Relaxed structures: Cu9Al4 with Pb on 3 of 16 Al sites

The cell and atoms relaxed within their starting symmetry. The learned potential PET-MAD chose the sites of any additives.

The crystal (Al13Cu36Pb3), relaxed in r2SCAN:
{"group": "R3m", "cell": {"a": 12.376, "c": 15.323}, "sites": [["Al", "3a", 0, 0, 0.8691], ["Al", "9b", 0.0785, 0.1569, 0.0262], ["Al", "9b", 0.1075, 0.5538, 0.3602], ["Al", "18c", 0.0159, 0.3731, 0.1861], ["Cu", "3a", 0, 0, 0.1502], ["Cu", "3a", 0, 0, 0.409], ["Cu", "3a", 0, 0, 0.6795], ["Cu", "9b", 0.0687, 0.1373, 0.543], ["Cu", "9b", 0.0889, 0.5444, 0.064], ["Cu", "9b", 0.0968, 0.5484, 0.8436], ["Cu", "9b", 0.1031, 0.5515, 0.5353], ["Cu", "9b", 0.1957, 0.0979, 0.7771], ["Cu", "9b", 0.2103, 0.4206, 0.2864], ["Cu", "9b", 0.2147, 0.4294, 0.775], ["Cu", "9b", 0.2204, 0.4407, 0.6066], ["Cu", "9b", 0.2214, 0.4427, 0.1163], ["Cu", "18c", 0.0106, 0.3214, 0.0226], ["Pb", "9b", 0.1889, 0.0945, 0.2795]]}
